Relaxed structures from a DFT study of a free-standing (001) film of 6 cation layers cut from tetragonal (P42/nmc) ZrO2; indexed on a 3.6 × 3.6 × 5.2 Å cell, with 2 × (O replaced by NH) on each face per 26 Å² cell

They can include metastable forms, forms that only their symmetry keeps from distorting, and reference structures, such as a clean host or a free molecule. Many lattices were held, and may come from another functional. Learned potentials proposed many of the starting structures, and made any amorphous part.

A film (4 H, 4 N, 20 O and 12 Zr atoms), relaxed in r2SCAN+rVV10:
40
Lattice="5.0837 0 0 0 5.0837 0 0 0 31.3" pbc="T T F"
H 1.281 1.271 7.01
H 3.822 3.812 7.01
N 1.276 1.267 8.031
N 3.818 3.808 8.031
Zr 0.005 2.537 9.142
Zr 2.547 5.079 9.142
O 3.819 1.265 10.101
O 1.277 3.807 10.101
O 1.276 1.266 10.729
O 3.818 3.808 10.729
Zr 2.543 2.541 11.73
Zr 0.002 5.083 11.73
O 3.814 1.268 12.745
O 1.272 3.81 12.745
O 1.272 1.269 13.326
O 3.814 3.811 13.326
Zr 2.546 0 14.345
Zr 0.004 2.542 14.345
O 3.811 1.276 15.368
O 1.269 3.818 15.368
O 1.269 1.276 15.933
O 3.811 3.818 15.933
Zr 2.547 2.541 16.956
Zr 0.005 5.082 16.956
O 3.817 1.27 17.975
O 1.275 3.812 17.975
O 1.275 1.27 18.555
O 3.817 3.812 18.555
Zr 0.002 2.54 19.57
Zr 2.544 5.081 19.57
O 3.818 1.266 20.571
O 1.276 3.808 20.571
O 1.277 1.265 21.199
O 3.818 3.807 21.199
Zr 2.547 2.537 22.158
Zr 0.005 5.079 22.158
N 3.818 1.266 23.269
N 1.276 3.808 23.269
H 3.822 1.27 24.29
H 1.28 3.812 24.29

A film (4 H, 4 N, 20 O and 12 Zr atoms), relaxed in r2SCAN+rVV10:
40
Lattice="5.0837 0 0 0 5.0837 0 0 0 31.1" pbc="T T F"
H 3.199 3.277 7.022
H 4.352 4.415 7.022
N 3.776 3.845 7.646
O 1.234 1.303 7.884
Zr 2.446 0.132 9.013
Zr 0.023 2.474 9.014
N 3.776 1.303 9.886
O 1.232 3.847 9.877
O 1.234 1.304 10.529
O 3.775 3.845 10.473
Zr 4.996 0.035 11.52
Zr 2.563 2.567 11.52
O 1.234 3.84 12.508
O 3.779 1.301 12.586
O 1.237 1.3 13.116
O 3.778 3.843 13.086
Zr 2.504 0.035 14.131
Zr 5.061 2.572 14.13
O 3.781 1.303 15.165
O 1.24 3.844 15.151
O 1.239 1.304 15.719
O 3.782 3.845 15.71
Zr 5.045 0.037 16.741
Zr 2.511 2.577 16.741
O 3.777 1.306 17.766
O 1.236 3.848 17.757
O 1.235 1.306 18.342
O 3.777 3.848 18.338
Zr 2.506 0.036 19.356
Zr 5.048 2.577 19.356
O 3.774 1.309 20.359
O 1.232 3.851 20.357
O 1.232 1.31 20.988
O 3.774 3.852 20.986
Zr 5.044 0.039 21.946
Zr 2.503 2.58 21.946
N 3.775 1.31 23.057
N 1.233 3.852 23.057
H 3.778 1.315 24.078
H 1.237 3.857 24.077

A film (4 H, 4 N, 20 O and 12 Zr atoms), relaxed in r2SCAN+rVV10:
40
Lattice="5.0837 0 0 0 5.0837 0 0 0 30.8" pbc="T T F"
H 3.236 3.236 6.992
H 4.374 4.388 6.985
N 3.807 3.814 7.612
O 1.268 1.274 7.849
Zr 2.438 0.063 8.98
Zr 0.097 2.485 8.98
O 3.81 1.273 9.845
N 1.268 3.816 9.853
O 3.81 3.815 10.439
O 1.268 1.274 10.492
Zr 2.534 2.598 11.486
Zr 0.003 5.031 11.486
O 3.812 1.275 12.478
O 1.269 3.815 12.553
O 1.27 1.273 13.07
O 3.811 3.816 13.051
Zr 2.535 0.012 14.094
Zr 0.001 2.53 14.092
O 3.807 1.275 15.123
O 1.265 3.816 15.13
O 1.265 1.274 15.661
O 3.807 3.816 15.668
Zr 2.539 2.552 16.698
Zr 0.004 5.07 16.698
O 3.81 1.267 17.74
O 1.266 3.807 17.722
O 1.268 1.266 18.236
O 3.809 3.808 18.312
Zr 2.537 0.053 19.306
Zr 0.007 2.486 19.303
O 1.267 3.813 20.299
O 3.81 1.274 20.351
N 1.269 1.271 20.936
O 3.807 3.818 20.946
Zr 2.439 2.602 21.81
Zr 0.097 5.024 21.811
O 1.266 3.811 22.941
N 3.817 1.279 23.178
H 3.256 0.71 23.815
H 4.394 1.863 23.788
